Relaxed structures from a DFT study of Al on Si's site next to As on Si's site in SiO2 (P3221)

They can include metastable forms, forms that only their symmetry keeps from distorting, and reference structures, such as a clean host or a free molecule. Many lattices were held, and may come from another functional. Learned potentials proposed many of the starting structures, and made any amorphous part.

A supercell with the defect (1 Al, 1 As, 48 O and 22 Si atoms), relaxed in HSE06:
72
Lattice="0 -8.5203 -5.416 0 8.5203 -5.416 9.8384 0 -5.416" pbc="T T T"
O 8.15 0.632 -13.825
O 6.302 -1.115 -13.26
O 8.745 3.116 -13.293
Si 9.733 -4.264 -12.632
Si 7.247 0.039 -12.628
Si 9.66 4.252 -12.626
O 8.804 -3.105 -12.009
O 6.327 1.163 -11.955
O 8.746 5.397 -11.971
O 3.26 -0.616 -11.515
O 8.236 -0.594 -11.523
O 5.674 3.657 -11.324
Si 8.725 -1.973 -10.863
Si 3.792 -1.977 -10.835
Si 6.219 2.278 -10.775
Si 8.679 6.515 -10.813
O 7.662 -6.014 -10.201
O 5.255 -1.713 -10.229
O 2.768 2.467 -10.17
O 7.687 2.478 -10.128
O 2.779 -2.445 -9.669
O 7.73 -2.426 -9.693
O 0.289 1.768 -9.699
O 7.666 6.017 -9.654
O 5.235 1.69 -9.619
Si 8.672 -6.509 -9.051
Si 6.246 -2.265 -9.061
Si 1.322 -2.271 -9.023
Si 3.781 1.983 -9.014
Si 8.705 1.988 -8.991
Si 6.241 6.275 -8.979
O 5.746 -3.644 -8.489
O 0.819 -3.66 -8.394
O 5.643 4.922 -8.383
O 3.233 0.618 -8.338
O 8.219 0.6 -8.342
O 3.715 -5.522 -7.888
O 6.308 -1.143 -7.884
O 3.819 3.126 -7.876
O 1.387 -1.18 -7.825
O 8.794 3.108 -7.832
Al 4.766 -4.327 -7.262
Si 2.236 0.036 -7.231
Si 7.238 -0.016 -7.221
Si 4.746 4.256 -7.209
O 1.398 -7.365 -6.596
O 3.679 -3.032 -6.65
O 1.263 1.148 -6.621
O 6.298 1.125 -6.586
O 3.819 5.389 -6.548
O 0.766 3.642 -6.057
O 5.706 3.621 -6.09
O 0.829 -4.86 -6.045
O 8.148 -0.633 -6.036
O 3.157 -0.477 -5.943
Si 1.323 -6.261 -5.424
As 3.724 -1.968 -5.403
Si 6.207 2.243 -5.422
Si 1.278 2.252 -5.431
O 2.769 2.417 -4.874
O 0.364 -1.754 -4.807
O 5.255 -1.669 -4.774
O 0.289 6.758 -4.737
O 5.196 1.716 -4.286
O 0.316 1.758 -4.24
O 2.785 -2.509 -4.106
Si 1.246 -2.242 -3.558
Si 3.724 1.946 -3.647
O 3.193 0.517 -3.073
O 0.748 -3.637 -2.963
O 1.313 -1.142 -2.399
Si 2.309 0.001 -1.827

A supercell with the defect (1 Al, 1 As, 48 O and 22 Si atoms), relaxed in PBEsol:
72
Lattice="0 -8.5203 -5.416 0 8.5203 -5.416 9.8384 0 -5.416" pbc="T T T"
O 8.142 0.598 -13.853
O 8.721 3.091 -13.261
O 6.273 -1.133 -13.236
Si 9.719 -4.264 -12.632
Si 7.23 0.041 -12.628
Si 9.647 4.251 -12.624
O 8.776 -3.086 -12.033
O 6.303 1.193 -11.984
O 8.72 5.422 -12.001
O 3.252 -0.581 -11.486
O 8.226 -0.562 -11.494
O 5.668 3.697 -11.297
Si 8.73 -1.962 -10.86
Si 3.8 -1.963 -10.834
Si 6.229 2.299 -10.777
Si 8.686 6.531 -10.817
O 5.288 -1.703 -10.255
O 7.694 -6.003 -10.225
O 2.804 2.474 -10.2
O 7.724 2.495 -10.162
O 7.762 -2.436 -9.66
O 0.323 1.759 -9.67
O 2.811 -2.454 -9.639
O 5.274 1.684 -9.594
O 7.699 6.009 -9.629
Si 6.251 -2.281 -9.059
Si 8.681 -6.522 -9.049
Si 1.329 -2.28 -9.024
Si 3.793 1.97 -9.016
Si 8.713 1.976 -8.994
Si 6.247 6.262 -8.98
O 5.734 -3.68 -8.516
O 0.811 -3.689 -8.42
O 3.232 0.582 -8.369
O 8.204 0.57 -8.373
O 5.637 4.889 -8.41
O 3.687 -5.546 -7.852
O 6.276 -1.167 -7.855
O 1.356 -1.195 -7.802
O 3.796 3.102 -7.849
O 8.772 3.085 -7.805
Al 4.751 -4.328 -7.259
Si 2.224 0.037 -7.235
Si 7.217 -0.014 -7.222
Si 4.732 4.256 -7.208
O 3.644 -3.015 -6.688
O 1.366 -7.346 -6.622
O 6.269 1.149 -6.609
O 1.249 1.175 -6.646
O 3.793 5.413 -6.576
O 5.7 3.657 -6.06
O 0.825 -4.828 -6.02
O 8.137 -0.598 -6.01
O 0.76 3.677 -6.025
O 3.147 -0.44 -5.918
Si 1.332 -6.25 -5.425
As 3.727 -1.961 -5.408
Si 1.289 2.266 -5.428
Si 6.212 2.257 -5.418
O 2.801 2.433 -4.894
O 0.396 -1.747 -4.833
O 5.293 -1.658 -4.807
O 0.322 6.77 -4.769
O 5.226 1.709 -4.252
O 0.35 1.743 -4.214
O 2.818 -2.528 -4.073
Si 1.253 -2.257 -3.559
Si 3.729 1.936 -3.639
O 3.184 0.485 -3.097
O 0.743 -3.673 -2.989
O 1.289 -1.165 -2.373
Si 2.293 0.001 -1.827

A supercell with the defect (1 Al, 1 As, 48 O and 22 Si atoms), relaxed in RPBE:
72
Lattice="0 -8.5203 -5.416 0 8.5203 -5.416 9.8384 0 -5.416" pbc="T T T"
O 8.144 0.58 -13.86
O 6.261 -1.144 -13.222
O 8.704 3.082 -13.245
Si 9.703 -4.262 -12.633
Si 7.223 0.041 -12.626
Si 9.638 4.251 -12.622
O 8.754 -3.075 -12.043
O 6.284 1.202 -12
O 8.702 5.429 -12.012
O 3.249 -0.565 -11.467
O 8.222 -0.543 -11.476
O 5.678 3.717 -11.293
Si 8.731 -1.955 -10.857
Si 3.803 -1.959 -10.831
Si 6.234 2.309 -10.783
Si 8.691 6.538 -10.819
O 5.3 -1.698 -10.261
O 7.709 -5.998 -10.235
O 2.817 2.493 -10.216
O 7.742 2.501 -10.182
O 0.339 1.754 -9.651
O 2.824 -2.47 -9.627
O 7.778 -2.443 -9.643
O 5.286 1.686 -9.588
O 7.72 6.003 -9.614
Si 6.255 -2.289 -9.056
Si 8.684 -6.528 -9.045
Si 1.33 -2.285 -9.027
Si 3.795 1.972 -9.022
Si 8.714 1.971 -8.997
Si 6.257 6.253 -8.976
O 5.742 -3.701 -8.53
O 0.802 -3.7 -8.43
O 3.228 0.571 -8.393
O 8.196 0.556 -8.388
O 5.648 4.869 -8.416
O 3.674 -5.552 -7.841
O 1.339 -1.195 -7.8
O 6.26 -1.179 -7.839
O 3.782 3.096 -7.838
O 8.749 3.08 -7.799
Al 4.751 -4.331 -7.263
Si 2.218 0.04 -7.244
Si 7.208 -0.014 -7.222
Si 4.728 4.256 -7.206
O 3.63 -3.013 -6.703
O 1.242 1.187 -6.656
O 1.346 -7.343 -6.626
O 6.253 1.156 -6.618
O 3.782 5.422 -6.588
O 0.813 -4.814 -6.01
O 8.138 -0.58 -6.001
O 0.76 3.695 -6.012
O 5.7 3.671 -6.045
O 3.158 -0.424 -5.924
Si 1.332 -6.242 -5.423
As 3.734 -1.958 -5.413
Si 1.294 2.274 -5.426
Si 6.216 2.261 -5.414
O 2.814 2.445 -4.899
O 0.408 -1.741 -4.842
O 5.315 -1.655 -4.818
O 0.34 6.779 -4.789
O 0.363 1.736 -4.202
O 5.241 1.702 -4.235
O 2.83 -2.541 -4.066
Si 1.255 -2.264 -3.559
Si 3.733 1.931 -3.634
O 3.185 0.473 -3.096
O 0.741 -3.69 -2.999
O 1.278 -1.175 -2.362
Si 2.285 0 -1.821

A supercell with the defect (1 Al, 1 As, 48 O and 22 Si atoms), relaxed in r2SCAN:
72
Lattice="0 -8.5203 -5.416 0 8.5203 -5.416 9.8384 0 -5.416" pbc="T T T"
O 8.14 0.615 -13.847
O 8.738 3.097 -13.273
O 6.285 -1.124 -13.25
Si 9.719 -4.267 -12.629
Si 7.236 0.042 -12.633
Si 9.656 4.246 -12.621
O 8.782 -3.096 -12.023
O 6.317 1.184 -11.974
O 8.736 5.408 -11.987
O 3.239 -0.595 -11.492
O 8.228 -0.577 -11.514
O 5.681 3.683 -11.317
Si 8.723 -1.967 -10.865
Si 3.791 -1.964 -10.832
Si 6.232 2.295 -10.781
Si 8.683 6.523 -10.818
O 7.682 -6.001 -10.215
O 5.267 -1.701 -10.242
O 2.789 2.465 -10.191
O 7.716 2.485 -10.151
O 7.74 -2.426 -9.679
O 0.309 1.764 -9.684
O 2.796 -2.452 -9.65
O 5.26 1.7 -9.608
O 7.682 6.017 -9.643
Si 8.678 -6.516 -9.052
Si 6.243 -2.27 -9.061
Si 1.325 -2.28 -9.021
Si 3.79 1.978 -9.018
Si 8.712 1.976 -8.994
Si 6.244 6.267 -8.979
O 5.727 -3.658 -8.507
O 0.809 -3.676 -8.403
O 3.235 0.6 -8.358
O 8.204 0.58 -8.365
O 5.641 4.906 -8.391
O 3.71 -5.539 -7.864
O 6.287 -1.157 -7.865
O 3.805 3.115 -7.865
O 1.373 -1.187 -7.815
O 8.783 3.088 -7.817
Al 4.757 -4.324 -7.259
Si 2.235 0.034 -7.236
Si 7.225 -0.015 -7.223
Si 4.733 4.259 -7.206
O 3.668 -3.025 -6.656
O 1.375 -7.35 -6.616
O 6.289 1.144 -6.598
O 1.27 1.163 -6.629
O 3.804 5.41 -6.564
O 5.691 3.64 -6.068
O 0.82 -4.842 -6.027
O 8.142 -0.616 -6.026
O 0.763 3.656 -6.033
O 3.161 -0.469 -5.938
Si 1.328 -6.255 -5.426
As 3.729 -1.965 -5.406
Si 1.292 2.258 -5.422
Si 6.212 2.255 -5.418
O 2.793 2.426 -4.877
O 0.376 -1.76 -4.82
O 5.268 -1.671 -4.79
O 0.307 6.758 -4.754
O 5.22 1.711 -4.264
O 0.34 1.746 -4.222
O 2.803 -2.509 -4.099
Si 1.25 -2.254 -3.561
Si 3.735 1.936 -3.637
O 3.188 0.5 -3.08
O 0.75 -3.659 -2.972
O 1.299 -1.156 -2.39
Si 2.292 0.002 -1.827
